Relaxed surfaces of Nb3Te4 (P63/m)

Miller indices refer to the conventional cell with roughly a = 10.8 Å, c = 3.7 Å. A slab's termination, or an adsorbate's site, needn't be the most stable one. Unless it was free, the lattice is the bulk crystal's, which may come from another functional.

A (10-10) slab (6 Nb and 8 Te atoms), relaxed in r2SCAN with the first 9 atoms held:
14
Lattice="3.6627 0 0 0 10.8086 0 0 0 22.5231" pbc="T T F"
Te 0.916 3.236 6.175
Te 2.747 0.01 6.53
Te 2.747 6.69 6.641
Nb 0.916 8.722 7.268
Nb 2.747 3.923 8.154
Nb 0.916 1.546 8.36
Nb 2.747 7.62 9.308
Te 0.916 5.404 9.815
Te 0.916 9.677 9.763
Te 2.747 2.204 10.361
Nb 2.747 4.704 12.073
Te 2.747 7.536 12.355
Te 0.916 3.291 13.718
Nb 0.916 5.964 13.699

A (10-10) slab (6 Nb and 8 Te atoms), relaxed in r2SCAN with the first 5 atoms held:
14
Lattice="3.6627 0 0 0 10.8086 0 0 0 22.5231" pbc="T T F"
Te 0.916 3.283 6.307
Nb 0.916 5.956 6.323
Te 2.747 7.53 7.666
Nb 2.747 4.698 7.951
Te 2.747 2.181 9.654
Te 0.916 9.743 10.049
Te 0.916 5.436 10.191
Nb 2.747 7.673 10.623
Nb 0.916 1.484 11.688
Nb 2.747 3.925 11.848
Nb 0.916 8.772 12.598
Te 2.747 6.761 13.298
Te 2.747 0.002 13.452
Te 0.916 3.241 13.827

A (10-10) slab with H added as an adsorbate (1 H, 12 Nb and 16 Te atoms), relaxed in r2SCAN with the first 18 atoms held:
29
Lattice="7.3254 0 0 0 10.8086 0 0 0 22.5231" pbc="T T F"
Te 0.916 3.236 6.175
Te 4.578 3.236 6.175
Te 2.747 0.01 6.53
Te 6.41 0.01 6.53
Te 2.747 6.69 6.641
Te 6.41 6.69 6.641
Nb 0.916 8.722 7.268
Nb 4.578 8.722 7.268
Nb 2.747 3.923 8.154
Nb 6.41 3.923 8.154
Nb 0.916 1.546 8.36
Nb 4.578 1.546 8.36
Nb 2.747 7.62 9.308
Nb 6.41 7.62 9.308
Te 0.916 5.404 9.815
Te 4.578 5.404 9.815
Te 0.916 9.677 9.763
Te 4.578 9.677 9.763
Te 2.747 2.194 10.356
Te 6.411 2.206 10.363
Nb 2.746 4.746 11.984
Nb 6.415 4.641 12.054
Te 2.745 7.614 12.225
Te 6.409 7.389 12.592
Te 0.927 3.318 13.668
Te 4.571 3.321 13.666
Nb 1.252 5.991 13.802
Nb 4.241 5.992 13.801
H 2.747 5.864 15.086

A (10-10) slab with H added as an adsorbate (1 H, 12 Nb and 16 Te atoms), relaxed in r2SCAN with the first 18 atoms held:
29
Lattice="7.3254 0 0 0 10.8086 0 0 0 22.5231" pbc="T T F"
Te 0.916 3.236 6.175
Te 4.578 3.236 6.175
Te 2.747 0.01 6.53
Te 6.41 0.01 6.53
Te 2.747 6.69 6.641
Te 6.41 6.69 6.641
Nb 0.916 8.722 7.268
Nb 4.578 8.722 7.268
Nb 2.747 3.923 8.154
Nb 6.41 3.923 8.154
Nb 0.916 1.546 8.36
Nb 4.578 1.546 8.36
Nb 2.747 7.62 9.308
Nb 6.41 7.62 9.308
Te 0.916 5.404 9.815
Te 4.578 5.404 9.815
Te 0.916 9.677 9.763
Te 4.578 9.677 9.763
Te 2.772 2.193 10.357
Te 6.385 2.193 10.357
Nb 2.975 4.672 12.059
Nb 6.182 4.672 12.059
Te 2.762 7.504 12.327
Te 6.395 7.504 12.327
Te 0.916 3.319 13.52
Nb 0.916 5.981 13.653
Nb 4.578 5.96 13.75
Te 4.578 3.289 13.907
H 0.916 6.208 15.44

A (10-10) slab with N added as an adsorbate (1 N, 12 Nb and 16 Te atoms), relaxed in r2SCAN with the first 18 atoms held:
29
Lattice="7.3254 0 0 0 10.8086 0 0 0 22.5231" pbc="T T F"
Te 0.916 3.236 6.175
Te 4.578 3.236 6.175
Te 2.747 0.01 6.53
Te 6.41 0.01 6.53
Te 2.747 6.69 6.641
Te 6.41 6.69 6.641
Nb 0.916 8.722 7.268
Nb 4.578 8.722 7.268
Nb 2.747 3.923 8.154
Nb 6.41 3.923 8.154
Nb 0.916 1.546 8.36
Nb 4.578 1.546 8.36
Nb 2.747 7.62 9.308
Nb 6.41 7.62 9.308
Te 0.916 5.404 9.815
Te 4.578 5.404 9.815
Te 0.916 9.677 9.763
Te 4.578 9.677 9.763
Te 2.747 2.196 10.359
Te 6.41 2.196 10.353
Nb 6.406 4.653 11.858
Nb 2.755 4.748 11.974
Te 2.753 7.601 12.205
Te 6.413 7.402 12.813
Te 0.896 3.356 13.599
Te 4.6 3.354 13.606
Nb 1.288 6.019 13.93
Nb 4.216 6.019 13.934
N 2.752 6.264 15.093

A (10-10) slab (12 Nb and 16 Te atoms), relaxed in r2SCAN with the first 18 atoms held:
28
Lattice="7.3254 0 0 0 10.8086 0 0 0 22.5231" pbc="T T F"
Te 0.916 3.236 6.175
Te 4.578 3.236 6.175
Te 2.747 0.01 6.53
Te 6.41 0.01 6.53
Te 2.747 6.69 6.641
Te 6.41 6.69 6.641
Nb 0.916 8.722 7.268
Nb 4.578 8.722 7.268
Nb 2.747 3.923 8.154
Nb 6.41 3.923 8.154
Nb 0.916 1.546 8.36
Nb 4.578 1.546 8.36
Nb 2.747 7.62 9.308
Nb 6.41 7.62 9.308
Te 0.916 5.404 9.815
Te 4.578 5.404 9.815
Te 0.916 9.677 9.763
Te 4.578 9.677 9.763
Te 2.747 2.204 10.36
Te 6.41 2.204 10.361
Nb 2.745 4.705 12.076
Nb 6.413 4.703 12.075
Te 2.746 7.534 12.363
Te 6.41 7.533 12.359
Te 0.917 3.284 13.717
Te 4.579 3.284 13.711
Nb 0.914 5.958 13.705
Nb 4.579 5.959 13.704
